Relaxed surfaces of Pd4GeIn3 (R3)

Miller indices refer to the conventional cell with roughly a = 7.3 Å, c = 8.7 Å. A slab's termination, or an adsorbate's site, needn't be the most stable one. Unless it was free, the lattice is the bulk crystal's, which may come from another functional.

A (3-1-21) slab (4 Ge, 12 In and 16 Pd atoms), relaxed in r2SCAN with the first 16 atoms held:
32
Lattice="5.1742 0 0 0.4626 11.4217 0 0 0 22.0609" pbc="T T F"
Ge 4.735 10.27 9.511
Pd 3.579 4.398 9.634
Pd 4.465 1.381 9.769
In 1.033 5.436 9.943
In 3.63 7.263 9.86
Pd 2.355 11.047 10.01
In 1.807 2.384 10.209
Pd 0.971 8.296 10.189
Ge 4.426 3.461 11.852
Pd 3.733 9.01 11.974
Pd 4.619 5.993 12.11
In 3.322 0.453 12.201
In 1.187 10.048 12.284
Pd 2.046 4.237 12.351
Pd 0.662 1.487 12.53
In 1.961 6.996 12.55
Ge 4.724 5.783 7.346
In 0.807 0.812 7.41
In 3.355 2.711 7.415
In 2.132 9.168 7.524
Pd 3.825 11.306 7.482
Pd 4.759 8.235 7.612
Pd 2.206 6.424 7.719
Pd 0.768 3.642 7.905
Pd 3.312 2.333 14.122
Ge 4.635 8.175 14.333
Pd 4.817 10.647 14.387
Pd 2.16 8.857 14.55
In 0.727 3.291 14.663
Pd 0.757 6.078 14.744
In 3.367 5.174 14.776
In 1.768 0.149 15.007

A (3-1-21) slab (4 Ge, 12 In and 16 Pd atoms), relaxed in r2SCAN with the first 16 atoms held:
32
Lattice="5.1742 0 0 0.4626 11.4217 0 0 0 22.0609" pbc="T T F"
Ge 4.724 5.783 6.096
In 0.807 0.812 6.16
In 3.355 2.711 6.165
Pd 3.825 11.306 6.232
In 2.132 9.168 6.274
Pd 4.759 8.235 6.362
Pd 2.206 6.424 6.469
Pd 0.768 3.642 6.655
Ge 4.735 10.27 8.261
Pd 3.579 4.398 8.384
Pd 4.465 1.381 8.519
In 3.63 7.263 8.61
In 1.033 5.436 8.693
Pd 2.355 11.047 8.76
Pd 0.971 8.296 8.939
In 1.807 2.384 8.959
Ge 4.384 3.492 10.643
Pd 3.781 8.975 10.709
Pd 4.587 5.995 10.845
In 3.317 0.459 10.91
Pd 1.963 4.256 11.049
In 1.217 10.067 10.988
Pd 0.655 1.495 11.315
In 1.965 6.988 11.254
Pd 3.288 2.362 12.83
Ge 4.657 8.186 13.059
Pd 4.828 10.652 13.09
Pd 2.177 8.86 13.253
In 0.713 3.311 13.422
In 3.352 5.196 13.52
Pd 0.753 6.091 13.465
In 1.784 0.151 13.727

A (3-1-21) slab (4 Ge, 12 In and 16 Pd atoms), relaxed in r2SCAN with the first 16 atoms held:
32
Lattice="5.1742 0 0 0.4626 11.4217 0 0 0 22.0609" pbc="T T F"
In 1.768 0.149 5.803
In 3.367 5.174 6.035
In 0.727 3.291 6.147
Pd 0.757 6.078 6.067
Pd 2.16 8.857 6.261
Pd 4.817 10.647 6.424
Ge 4.635 8.175 6.477
Pd 3.312 2.333 6.688
Pd 0.662 1.487 8.281
In 1.961 6.996 8.261
Pd 2.046 4.237 8.46
In 1.187 10.048 8.527
In 3.322 0.453 8.61
Pd 4.619 5.993 8.701
Pd 3.733 9.01 8.836
Ge 4.426 3.461 8.959
In 1.833 2.341 10.617
Pd 1.046 8.318 10.604
In 1.051 5.42 10.801
Pd 2.356 11.01 10.788
In 3.637 7.293 10.896
Pd 4.473 1.439 10.992
Pd 3.592 4.402 11.213
Ge 4.857 10.325 11.286
Pd 0.811 3.656 12.883
Pd 2.212 6.439 13.032
Pd 4.8 8.248 13.146
In 2.182 9.178 13.255
Pd 3.852 11.326 13.285
In 0.83 0.829 13.407
In 3.391 2.716 13.409
Ge 4.744 5.797 13.392

A (3-1-21) slab with C added as an adsorbate (1 C, 8 Ge, 24 In and 32 Pd atoms), relaxed in r2SCAN with the first 32 atoms held:
65
Lattice="10.3483 0 0 0.4626 11.4217 0 0 0 22.0609" pbc="T T F"
In 1.768 0.149 5.803
In 6.942 0.149 5.803
In 3.367 5.174 6.035
In 8.541 5.174 6.035
In 0.727 3.291 6.147
In 5.901 3.291 6.147
Pd 0.757 6.078 6.067
Pd 5.931 6.078 6.067
Pd 2.16 8.857 6.261
Pd 7.334 8.857 6.261
Pd 4.817 10.647 6.424
Pd 9.991 10.647 6.424
Ge 4.635 8.175 6.477
Ge 9.81 8.175 6.477
Pd 3.312 2.333 6.688
Pd 8.486 2.333 6.688
Pd 0.662 1.487 8.281
Pd 5.837 1.487 8.281
In 1.961 6.996 8.261
In 7.136 6.996 8.261
Pd 2.046 4.237 8.46
Pd 7.221 4.237 8.46
In 1.187 10.048 8.527
In 6.361 10.048 8.527
In 3.322 0.453 8.61
In 8.496 0.453 8.61
Pd 4.619 5.993 8.701
Pd 9.793 5.993 8.701
Pd 3.733 9.01 8.836
Pd 8.907 9.01 8.836
Ge 4.426 3.461 8.959
Ge 9.6 3.461 8.959
In 6.976 2.351 10.616
Pd 1.06 8.299 10.621
Pd 6.234 8.331 10.601
In 1.82 2.328 10.659
In 1.035 5.405 10.809
In 6.23 5.486 10.831
Pd 2.338 10.994 10.789
Pd 7.532 11.021 10.784
In 3.647 7.289 10.942
In 8.822 7.288 10.896
Pd 4.448 1.44 11.011
Pd 9.626 1.436 10.99
Pd 3.608 4.396 11.176
Pd 8.735 4.401 11.173
Ge 4.826 10.322 11.277
Ge 10.021 10.315 11.3
Pd 5.941 3.697 12.817
Pd 0.625 3.602 12.856
Pd 2.256 6.239 13.065
Pd 7.46 6.469 13.088
Pd 4.822 8.381 13.133
Pd 10.005 8.184 13.166
In 7.418 9.21 13.227
C 3.893 4.703 13.309
In 2.186 9.121 13.26
Pd 3.808 11.359 13.288
Pd 8.998 11.372 13.293
In 0.77 0.775 13.427
In 5.953 0.828 13.389
In 8.456 2.725 13.396
Ge 9.92 5.763 13.506
In 3.213 2.646 13.626
Ge 5.059 6.08 13.903

A (3-1-21) slab with C added as an adsorbate (1 C, 8 Ge, 24 In and 32 Pd atoms), relaxed in r2SCAN with the first 32 atoms held:
65
Lattice="10.3483 0 0 0.4626 11.4217 0 0 0 22.0609" pbc="T T F"
Ge 4.724 5.783 6.096
Ge 9.898 5.783 6.096
In 0.807 0.812 6.16
In 5.982 0.812 6.16
In 3.355 2.711 6.165
In 8.529 2.711 6.165
Pd 3.825 11.306 6.232
Pd 8.999 11.306 6.232
In 2.132 9.168 6.274
In 7.307 9.168 6.274
Pd 4.759 8.235 6.362
Pd 9.933 8.235 6.362
Pd 2.206 6.424 6.469
Pd 7.381 6.424 6.469
Pd 0.768 3.642 6.655
Pd 5.942 3.642 6.655
Ge 4.735 10.27 8.261
Ge 9.909 10.27 8.261
Pd 3.579 4.398 8.384
Pd 8.753 4.398 8.384
Pd 4.465 1.381 8.519
Pd 9.639 1.381 8.519
In 3.63 7.263 8.61
In 8.804 7.263 8.61
In 1.033 5.436 8.693
In 6.207 5.436 8.693
Pd 2.355 11.047 8.76
Pd 7.529 11.047 8.76
Pd 0.971 8.296 8.939
Pd 6.145 8.296 8.939
In 1.807 2.384 8.959
In 6.981 2.384 8.959
Ge 4.406 3.457 10.627
Ge 9.58 3.51 10.627
Pd 3.741 9.022 10.723
Pd 8.939 8.969 10.71
In 3.305 0.48 10.895
In 8.476 0.472 10.907
Pd 4.597 5.945 10.855
Pd 9.78 6.03 10.853
Pd 1.983 4.261 11.049
In 6.393 10.039 11.018
In 1.152 10.126 10.952
Pd 7.152 4.245 11.099
Pd 0.65 1.533 11.306
Pd 5.833 1.454 11.282
In 2.001 6.999 11.253
In 7.105 7.003 11.306
C 4.029 8.672 12.749
Pd 3.325 2.312 12.848
Pd 8.535 2.312 12.863
Ge 9.907 8.184 13.032
Pd 4.731 10.584 13.072
Pd 9.98 10.667 13.104
Pd 2.103 8.981 13.241
Pd 7.476 8.891 13.324
In 3.467 5.117 13.424
In 8.714 5.069 13.438
In 5.932 3.077 13.493
In 0.827 3.288 13.486
Pd 6.115 5.763 13.458
Pd 0.857 6.091 13.456
In 6.952 0.145 13.755
In 1.688 0.259 13.785
Ge 5.25 7.948 14.003

A (3-1-21) slab with C added as an adsorbate (1 C, 8 Ge, 24 In and 32 Pd atoms), relaxed in r2SCAN with the first 32 atoms held:
65
Lattice="10.3483 0 0 0.4626 11.4217 0 0 0 22.0609" pbc="T T F"
In 1.768 0.149 5.803
In 6.942 0.149 5.803
In 3.367 5.174 6.035
In 8.541 5.174 6.035
In 0.727 3.291 6.147
In 5.901 3.291 6.147
Pd 0.757 6.078 6.067
Pd 5.931 6.078 6.067
Pd 2.16 8.857 6.261
Pd 7.334 8.857 6.261
Pd 4.817 10.647 6.424
Pd 9.991 10.647 6.424
Ge 4.635 8.175 6.477
Ge 9.81 8.175 6.477
Pd 3.312 2.333 6.688
Pd 8.486 2.333 6.688
Pd 0.662 1.487 8.281
Pd 5.837 1.487 8.281
In 1.961 6.996 8.261
In 7.136 6.996 8.261
Pd 2.046 4.237 8.46
Pd 7.221 4.237 8.46
In 1.187 10.048 8.527
In 6.361 10.048 8.527
In 3.322 0.453 8.61
In 8.496 0.453 8.61
Pd 4.619 5.993 8.701
Pd 9.793 5.993 8.701
Pd 3.733 9.01 8.836
Pd 8.907 9.01 8.836
Ge 4.426 3.461 8.959
Ge 9.6 3.461 8.959
In 7.022 2.348 10.614
Pd 1.029 8.311 10.619
Pd 6.188 8.301 10.605
In 1.839 2.355 10.662
In 1.023 5.428 10.76
In 6.229 5.403 10.81
Pd 2.339 11.029 10.794
Pd 7.51 11.022 10.789
In 3.616 7.276 10.917
In 8.777 7.288 10.899
Pd 4.481 1.428 11.006
Pd 9.663 1.438 10.988
Pd 3.614 4.398 11.237
Pd 8.816 4.386 11.271
Ge 4.84 10.307 11.258
Ge 10.004 10.323 11.275
Pd 6.085 3.633 12.883
Pd 1.017 3.902 12.997
Pd 7.318 6.46 13.043
Pd 1.97 6.528 13.065
Pd 9.874 8.326 13.149
Pd 4.708 8.147 13.189
In 2.109 9.235 13.243
In 7.252 9.21 13.269
Pd 3.867 11.277 13.286
Pd 9.048 11.304 13.298
In 0.845 0.849 13.434
In 6.065 0.824 13.393
In 8.676 2.695 13.428
C 2.993 4.724 13.371
Ge 9.755 5.851 13.452
In 3.537 2.538 13.589
Ge 4.697 5.677 13.634

A (3-1-21) slab (8 Ge, 24 In and 32 Pd atoms), relaxed in r2SCAN with the first 32 atoms held:
64
Lattice="10.3483 0 0 0.4626 11.4217 0 0 0 22.0609" pbc="T T F"
In 1.768 0.149 5.803
In 6.942 0.149 5.803
In 3.367 5.174 6.035
In 8.541 5.174 6.035
In 0.727 3.291 6.147
In 5.901 3.291 6.147
Pd 0.757 6.078 6.067
Pd 5.931 6.078 6.067
Pd 2.16 8.857 6.261
Pd 7.334 8.857 6.261
Pd 4.817 10.647 6.424
Pd 9.991 10.647 6.424
Ge 4.635 8.175 6.477
Ge 9.81 8.175 6.477
Pd 3.312 2.333 6.688
Pd 8.486 2.333 6.688
Pd 0.662 1.487 8.281
Pd 5.837 1.487 8.281
In 1.961 6.996 8.261
In 7.136 6.996 8.261
Pd 2.046 4.237 8.46
Pd 7.221 4.237 8.46
In 1.187 10.048 8.527
In 6.361 10.048 8.527
In 3.322 0.453 8.61
In 8.496 0.453 8.61
Pd 4.619 5.993 8.701
Pd 9.793 5.993 8.701
Pd 3.733 9.01 8.836
Pd 8.907 9.01 8.836
Ge 4.426 3.461 8.959
Ge 9.6 3.461 8.959
In 1.83 2.339 10.617
In 7.004 2.339 10.617
Pd 1.042 8.317 10.601
Pd 6.216 8.317 10.601
In 1.047 5.417 10.802
In 6.22 5.415 10.802
Pd 2.364 11.002 10.794
Pd 7.534 11.002 10.794
In 3.634 7.294 10.897
In 8.808 7.291 10.897
Pd 4.469 1.442 10.986
Pd 9.644 1.439 10.986
Pd 3.585 4.401 11.221
Pd 8.76 4.4 11.217
Ge 4.862 10.328 11.297
Ge 10.033 10.325 11.297
Pd 0.809 3.657 12.885
Pd 5.981 3.653 12.888
Pd 2.2 6.448 13.034
Pd 7.37 6.447 13.031
Pd 4.791 8.25 13.147
Pd 9.964 8.254 13.144
In 2.173 9.179 13.264
In 7.346 9.179 13.262
Pd 3.846 11.326 13.295
Pd 9.018 11.329 13.293
In 0.823 0.827 13.401
In 5.996 0.827 13.405
In 3.385 2.709 13.408
In 8.563 2.711 13.408
Ge 4.736 5.798 13.391
Ge 9.91 5.8 13.39

A (3-1-21) slab with CH3 added as an adsorbate (1 C, 8 Ge, 3 H, 24 In and 32 Pd atoms), relaxed in r2SCAN with the first 32 atoms held:
68
Lattice="10.3483 0 0 0.4626 11.4217 0 0 0 22.0609" pbc="T T F"
In 1.768 0.149 5.803
In 6.942 0.149 5.803
In 3.367 5.174 6.035
In 8.541 5.174 6.035
In 0.727 3.291 6.147
In 5.901 3.291 6.147
Pd 0.757 6.078 6.067
Pd 5.931 6.078 6.067
Pd 2.16 8.857 6.261
Pd 7.334 8.857 6.261
Pd 4.817 10.647 6.424
Pd 9.991 10.647 6.424
Ge 4.635 8.175 6.477
Ge 9.81 8.175 6.477
Pd 3.312 2.333 6.688
Pd 8.486 2.333 6.688
Pd 0.662 1.487 8.281
Pd 5.837 1.487 8.281
In 1.961 6.996 8.261
In 7.136 6.996 8.261
Pd 2.046 4.237 8.46
Pd 7.221 4.237 8.46
In 1.187 10.048 8.527
In 6.361 10.048 8.527
In 3.322 0.453 8.61
In 8.496 0.453 8.61
Pd 4.619 5.993 8.701
Pd 9.793 5.993 8.701
Pd 3.733 9.01 8.836
Pd 8.907 9.01 8.836
Ge 4.426 3.461 8.959
Ge 9.6 3.461 8.959
In 1.83 2.331 10.604
In 7.005 2.341 10.602
Pd 1.035 8.312 10.597
Pd 6.223 8.31 10.573
In 1.047 5.407 10.802
In 6.208 5.437 10.832
Pd 2.379 10.988 10.799
Pd 7.53 11.003 10.798
In 3.636 7.28 10.902
In 8.798 7.285 10.904
Pd 4.475 1.419 10.979
Pd 9.644 1.428 10.994
Pd 8.756 4.398 11.212
Pd 3.587 4.383 11.251
Ge 4.873 10.307 11.299
Ge 10.026 10.315 11.296
Pd 0.799 3.634 12.872
Pd 5.97 3.669 12.857
Pd 2.21 6.451 13.017
Pd 7.377 6.421 13.066
Pd 4.793 8.235 13.123
Pd 9.964 8.248 13.146
In 2.179 9.165 13.256
In 7.341 9.15 13.292
Pd 3.857 11.305 13.306
Pd 9.018 11.308 13.3
In 0.825 0.808 13.397
In 6.005 0.817 13.389
In 3.378 2.658 13.371
In 8.549 2.698 13.388
Ge 9.909 5.795 13.383
Ge 4.746 5.803 13.667
C 4.44 5.409 15.604
H 3.404 5.114 15.775
H 5.11 4.623 15.953
H 4.643 6.332 16.147

A (3-1-21) slab with CH3 added as an adsorbate (1 C, 8 Ge, 3 H, 24 In and 32 Pd atoms), relaxed in r2SCAN with the first 32 atoms held:
68
Lattice="10.3483 0 0 0.4626 11.4217 0 0 0 22.0609" pbc="T T F"
Ge 4.724 5.783 6.096
Ge 9.898 5.783 6.096
In 0.807 0.812 6.16
In 5.982 0.812 6.16
In 3.355 2.711 6.165
In 8.529 2.711 6.165
Pd 3.825 11.306 6.232
Pd 8.999 11.306 6.232
In 2.132 9.168 6.274
In 7.307 9.168 6.274
Pd 4.759 8.235 6.362
Pd 9.933 8.235 6.362
Pd 2.206 6.424 6.469
Pd 7.381 6.424 6.469
Pd 0.768 3.642 6.655
Pd 5.942 3.642 6.655
Ge 4.735 10.27 8.261
Ge 9.909 10.27 8.261
Pd 3.579 4.398 8.384
Pd 8.753 4.398 8.384
Pd 4.465 1.381 8.519
Pd 9.639 1.381 8.519
In 3.63 7.263 8.61
In 8.804 7.263 8.61
In 1.033 5.436 8.693
In 6.207 5.436 8.693
Pd 2.355 11.047 8.76
Pd 7.529 11.047 8.76
Pd 0.971 8.296 8.939
Pd 6.145 8.296 8.939
In 1.807 2.384 8.959
In 6.981 2.384 8.959
Pd 3.769 9.089 10.534
Ge 4.371 3.446 10.621
Ge 9.593 3.531 10.633
Pd 8.93 9.009 10.67
Pd 4.594 5.921 10.818
In 3.32 0.461 10.933
In 8.502 0.472 10.916
Pd 9.788 6.071 10.857
Pd 1.956 4.283 11.046
In 1.239 10.047 11.016
In 6.368 10.053 11.011
Pd 7.162 4.293 11.051
Pd 0.654 1.501 11.33
Pd 5.839 1.476 11.322
In 2.063 7.037 11.264
In 7.086 7.036 11.267
Pd 3.296 2.391 12.823
Pd 8.469 2.391 12.833
Ge 9.787 8.112 12.951
Pd 4.867 10.638 13.117
Pd 9.997 10.581 13.07
Pd 2.502 8.869 13.245
Pd 7.355 8.86 13.326
In 0.746 3.314 13.433
In 5.887 3.332 13.385
Pd 0.799 6.087 13.426
In 3.409 5.246 13.493
In 8.56 5.203 13.461
Pd 5.957 6.135 13.471
In 1.805 0.135 13.722
In 6.984 0.157 13.714
Ge 4.908 8.333 14.067
C 4.625 8.361 16.04
H 3.632 7.976 16.274
H 4.703 9.39 16.392
H 5.378 7.745 16.532

A (3-1-21) slab with CH3 added as an adsorbate (1 C, 8 Ge, 3 H, 24 In and 32 Pd atoms), relaxed in r2SCAN with the first 32 atoms held:
68
Lattice="10.3483 0 0 0.4626 11.4217 0 0 0 22.0609" pbc="T T F"
Ge 4.724 5.783 6.096
Ge 9.898 5.783 6.096
In 0.807 0.812 6.16
In 5.982 0.812 6.16
In 3.355 2.711 6.165
In 8.529 2.711 6.165
Pd 3.825 11.306 6.232
Pd 8.999 11.306 6.232
In 2.132 9.168 6.274
In 7.307 9.168 6.274
Pd 4.759 8.235 6.362
Pd 9.933 8.235 6.362
Pd 2.206 6.424 6.469
Pd 7.381 6.424 6.469
Pd 0.768 3.642 6.655
Pd 5.942 3.642 6.655
Ge 4.735 10.27 8.261
Ge 9.909 10.27 8.261
Pd 3.579 4.398 8.384
Pd 8.753 4.398 8.384
Pd 4.465 1.381 8.519
Pd 9.639 1.381 8.519
In 3.63 7.263 8.61
In 8.804 7.263 8.61
In 1.033 5.436 8.693
In 6.207 5.436 8.693
Pd 2.355 11.047 8.76
Pd 7.529 11.047 8.76
Pd 0.971 8.296 8.939
Pd 6.145 8.296 8.939
In 1.807 2.384 8.959
In 6.981 2.384 8.959
Ge 4.385 3.475 10.614
Ge 9.579 3.519 10.64
Pd 8.927 9.017 10.645
Pd 3.798 8.971 10.717
Pd 4.595 5.984 10.841
In 3.314 0.46 10.914
In 8.494 0.476 10.923
Pd 9.812 6.045 10.928
Pd 7.137 4.264 11.045
In 1.224 10.056 10.987
In 6.383 10.084 10.989
Pd 1.96 4.268 11.055
In 7.144 6.997 11.238
Pd 0.656 1.491 11.294
Pd 5.825 1.504 11.326
In 1.994 6.987 11.275
Pd 3.286 2.359 12.838
Pd 8.474 2.387 12.835
Ge 9.805 8.099 12.943
Ge 4.716 8.218 13.09
Pd 9.99 10.572 13.07
Pd 4.841 10.687 13.103
Pd 2.249 8.875 13.246
Pd 7.344 8.856 13.246
In 0.726 3.29 13.43
In 5.901 3.3 13.428
In 3.396 5.148 13.467
In 8.565 5.195 13.489
Pd 5.953 6.084 13.45
Pd 0.851 6.081 13.615
In 6.991 0.147 13.733
In 1.764 0.151 13.722
C 1.304 6.413 15.664
H 1.997 7.246 15.768
H 0.335 6.68 16.08
H 1.702 5.539 16.173

A (10-11) slab (2 Ge, 6 In and 8 Pd atoms), relaxed in r2SCAN with the first 8 atoms held:
16
Lattice="5.1742 0 0 -0.1542 5.1719 0 0 0 23.2744" pbc="T T F"
In 0.724 1.675 9.864
Pd 1.738 4.365 9.926
Ge 4.118 4.242 10.841
Pd 3.27 1.836 10.935
Pd 0.508 0.524 12.339
In 1.499 3.214 12.514
In 3.167 0.665 13.415
Pd 4.157 3.242 13.608
In 1.621 3.205 7.245
Pd 0.836 0.565 7.436
In 3.434 0.759 8.023
Pd 4.283 3.371 8.478
Pd 1.477 4.229 15.065
In 0.629 1.588 15.325
Pd 3.202 1.802 15.897
Ge 3.877 4.363 15.881

A (10-11) slab (2 Ge, 6 In and 8 Pd atoms), relaxed in r2SCAN with the first 8 atoms held:
16
Lattice="5.1742 0 0 -0.1542 5.1719 0 0 0 23.2744" pbc="T T F"
In 1.621 3.205 5.995
Pd 0.836 0.565 6.186
In 3.434 0.759 6.773
Pd 4.283 3.371 7.228
In 0.724 1.675 8.614
Pd 1.738 4.365 8.676
Ge 4.118 4.242 9.591
Pd 3.27 1.836 9.685
Pd 0.469 0.57 11.117
In 1.469 3.215 11.256
In 3.103 0.694 12.122
Pd 4.132 3.308 12.244
Pd 1.416 4.269 13.786
In 0.568 1.629 14.057
Pd 3.144 1.879 14.569
Ge 3.84 4.409 14.556

A (10-11) slab (2 Ge, 6 In and 8 Pd atoms), relaxed in r2SCAN with the first 8 atoms held:
16
Lattice="5.1742 0 0 -0.1542 5.1719 0 0 0 23.2744" pbc="T T F"
Pd 3.202 1.802 6.128
Ge 3.877 4.363 6.144
In 0.629 1.588 6.699
Pd 1.477 4.229 6.96
Pd 4.157 3.242 8.416
In 3.167 0.665 8.61
In 1.499 3.214 9.511
Pd 0.508 0.524 9.685
Pd 3.29 1.802 11.113
Ge 4.108 4.26 11.207
In 0.751 1.666 12.113
Pd 1.757 4.328 12.079
Pd 4.318 3.349 13.544
In 3.469 0.739 13.999
Pd 0.872 0.55 14.551
In 1.649 3.183 14.76

A (10-11) slab with C added as an adsorbate (1 C, 4 Ge, 12 In and 16 Pd atoms), relaxed in r2SCAN with the first 16 atoms held:
33
Lattice="5.02 5.1719 0 -5.3284 5.1719 0 0 0 23.2744" pbc="T T F"
In 1.621 3.205 5.995
In 1.466 8.377 5.995
Pd -4.493 5.737 6.186
Pd 0.681 5.737 6.186
In -1.895 5.931 6.773
In 3.279 5.931 6.773
Pd -0.892 3.371 7.228
Pd -1.046 8.543 7.228
In 0.724 1.675 8.614
In 0.57 6.847 8.614
Pd -3.436 4.365 8.676
Pd 1.738 4.365 8.676
Ge -1.056 4.242 9.591
Ge 4.118 4.242 9.591
Pd -2.058 7.008 9.685
Pd 3.116 7.008 9.685
Pd 0.48 0.546 11.098
Pd 0.329 5.757 11.092
In 1.466 3.192 11.241
In 1.315 8.374 11.276
Pd -1.039 3.339 12.178
In -2.228 5.862 12.165
In 2.968 5.867 12.16
Pd -1.214 8.443 12.188
Pd 1.447 4.195 13.78
Pd -3.948 4.383 13.765
C -0.58 3.631 14.225
In 0.319 6.737 14.163
In 0.441 1.603 14.508
Pd -2.182 2.148 14.478
Ge 3.871 4.278 14.533
Pd -2.266 7.035 14.621
Ge -1.876 4.642 15.237

A (10-11) slab with C added as an adsorbate (1 C, 4 Ge, 12 In and 16 Pd atoms), relaxed in r2SCAN with the first 16 atoms held:
33
Lattice="5.02 5.1719 0 -5.3284 5.1719 0 0 0 23.2744" pbc="T T F"
In 1.621 3.205 5.995
In 1.466 8.377 5.995
Pd -4.493 5.737 6.186
Pd 0.681 5.737 6.186
In -1.895 5.931 6.773
In 3.279 5.931 6.773
Pd -0.892 3.371 7.228
Pd -1.046 8.543 7.228
In 0.724 1.675 8.614
In 0.57 6.847 8.614
Pd -3.436 4.365 8.676
Pd 1.738 4.365 8.676
Ge -1.056 4.242 9.591
Ge 4.118 4.242 9.591
Pd -2.058 7.008 9.685
Pd 3.116 7.008 9.685
Pd 0.477 0.572 11.104
Pd 0.336 5.718 11.084
In 1.506 3.22 11.212
In 1.214 8.358 11.33
In -2.18 5.814 12.129
In 2.913 5.874 12.129
Pd -1.034 3.277 12.176
Pd -1.287 8.52 12.496
In 0.608 1.613 13.818
Pd 1.418 4.224 13.788
Pd -3.752 4.169 13.913
In 0.385 6.81 14.503
C -2.195 8.396 14.456
Ge -1.207 4.162 14.559
Pd 3.024 6.946 14.597
Pd -2.237 6.445 14.78
Ge 4.206 4.699 15

A (10-11) slab with CH3 added as an adsorbate (1 C, 4 Ge, 3 H, 12 In and 16 Pd atoms), relaxed in r2SCAN with the first 16 atoms held:
36
Lattice="5.02 5.1719 0 -5.3284 5.1719 0 0 0 23.2744" pbc="T T F"
In 1.621 3.205 5.995
In 1.466 8.377 5.995
Pd -4.493 5.737 6.186
Pd 0.681 5.737 6.186
In -1.895 5.931 6.773
In 3.279 5.931 6.773
Pd -0.892 3.371 7.228
Pd -1.046 8.543 7.228
In 0.724 1.675 8.614
In 0.57 6.847 8.614
Pd -3.436 4.365 8.676
Pd 1.738 4.365 8.676
Ge -1.056 4.242 9.591
Ge 4.118 4.242 9.591
Pd -2.058 7.008 9.685
Pd 3.116 7.008 9.685
Pd 0.479 0.549 11.134
Pd 0.364 5.696 11.104
In 1.531 3.183 11.297
In 1.244 8.361 11.273
In -2.171 5.837 12.078
In 2.959 5.834 12.115
Pd -1.017 3.253 12.186
Pd -1.176 8.531 12.628
Pd -3.549 4.171 13.802
Pd 1.395 4.171 13.853
In 0.612 1.461 14.043
In 0.486 6.781 14.057
Ge -1.163 4.295 14.513
Pd -2.125 6.717 14.599
Pd 3.064 6.948 14.598
Ge 3.681 4.452 14.859
C -1.184 9.134 16.73
H -1.434 8.092 16.934
H -0.117 9.287 16.882
H 3.577 4.611 17.397

A (10-11) slab with CH3 added as an adsorbate (1 C, 4 Ge, 3 H, 12 In and 16 Pd atoms), relaxed in r2SCAN with the first 16 atoms held:
36
Lattice="5.02 5.1719 0 -5.3284 5.1719 0 0 0 23.2744" pbc="T T F"
Ge -1.297 4.363 6.144
Ge 3.877 4.363 6.144
Pd -2.126 6.974 6.128
Pd 3.048 6.974 6.128
In 0.629 1.588 6.699
In 0.475 6.76 6.699
Pd -3.697 4.229 6.96
Pd 1.477 4.229 6.96
Pd -1.017 3.242 8.416
Pd -1.172 8.413 8.416
In -2.161 5.837 8.61
In 3.013 5.837 8.61
In 1.499 3.214 9.511
In 1.345 8.385 9.511
Pd 0.508 0.524 9.685
Pd 0.354 5.696 9.685
Pd -2.032 6.975 11.106
Pd 3.125 6.965 11.103
Ge -1.11 4.278 11.191
Ge 4.1 4.262 11.198
In 0.738 1.674 12.078
Pd 1.748 4.334 12.053
In 0.598 6.853 12.141
Pd -3.444 4.313 12.172
Pd -0.871 3.347 13.497
Pd -1.035 8.526 13.542
In -1.913 5.903 13.978
In 3.24 5.953 13.976
Pd 0.648 5.703 14.535
Pd -4.536 5.803 14.511
In 1.649 3.208 14.7
In 1.347 8.394 14.958
C -3.193 3.426 17.09
H -2.109 3.468 17.18
H -3.637 4.335 17.49
H 1.441 7.728 17.62

A (10-11) slab with CH3 added as an adsorbate (1 C, 4 Ge, 3 H, 12 In and 16 Pd atoms), relaxed in r2SCAN with the first 16 atoms held:
36
Lattice="5.02 5.1719 0 -5.3284 5.1719 0 0 0 23.2744" pbc="T T F"
In 1.621 3.205 5.995
In 1.466 8.377 5.995
Pd -4.493 5.737 6.186
Pd 0.681 5.737 6.186
In -1.895 5.931 6.773
In 3.279 5.931 6.773
Pd -0.892 3.371 7.228
Pd -1.046 8.543 7.228
In 0.724 1.675 8.614
In 0.57 6.847 8.614
Pd -3.436 4.365 8.676
Pd 1.738 4.365 8.676
Ge -1.056 4.242 9.591
Ge 4.118 4.242 9.591
Pd -2.058 7.008 9.685
Pd 3.116 7.008 9.685
Pd 0.489 0.555 11.119
Pd 0.314 5.738 11.091
In 1.485 3.199 11.265
In 1.319 8.399 11.272
In 2.924 5.854 12.083
Pd -1.042 3.26 12.196
In -2.156 5.921 12.24
Pd -1.19 8.507 12.285
Pd 1.276 4.37 13.749
Pd -3.6 4.236 13.811
In 0.582 1.579 13.995
In 0.318 6.879 14.246
Ge -1.19 4.125 14.587
Ge 3.811 4.466 14.579
Pd 2.955 6.907 14.572
Pd -2.256 7.341 14.752
C -2.652 7.124 16.802
H -2.979 6.099 16.961
H 1.904 2.655 17.108
H -1.73 7.32 17.347

A (10-11) slab (4 Ge, 12 In and 16 Pd atoms), relaxed in r2SCAN with the first 16 atoms held:
32
Lattice="5.02 5.1719 0 -5.3284 5.1719 0 0 0 23.2744" pbc="T T F"
In 1.621 3.205 5.995
In 1.466 8.377 5.995
Pd -4.493 5.737 6.186
Pd 0.681 5.737 6.186
In -1.895 5.931 6.773
In 3.279 5.931 6.773
Pd -0.892 3.371 7.228
Pd -1.046 8.543 7.228
In 0.724 1.675 8.614
In 0.57 6.847 8.614
Pd -3.436 4.365 8.676
Pd 1.738 4.365 8.676
Ge -1.056 4.242 9.591
Ge 4.118 4.242 9.591
Pd -2.058 7.008 9.685
Pd 3.116 7.008 9.685
Pd 0.476 0.564 11.122
Pd 0.324 5.738 11.118
In 1.472 3.21 11.259
In 1.319 8.386 11.26
In -2.214 5.863 12.113
In 2.948 5.858 12.112
Pd -1.04 3.298 12.248
Pd -1.19 8.483 12.264
Pd -3.713 4.258 13.803
Pd 1.41 4.253 13.804
In 0.6 1.615 14.052
In 0.445 6.81 14.059
Ge -1.292 4.41 14.547
Ge 3.847 4.422 14.556
Pd -2.151 7.039 14.57
Pd 3.025 7.021 14.573
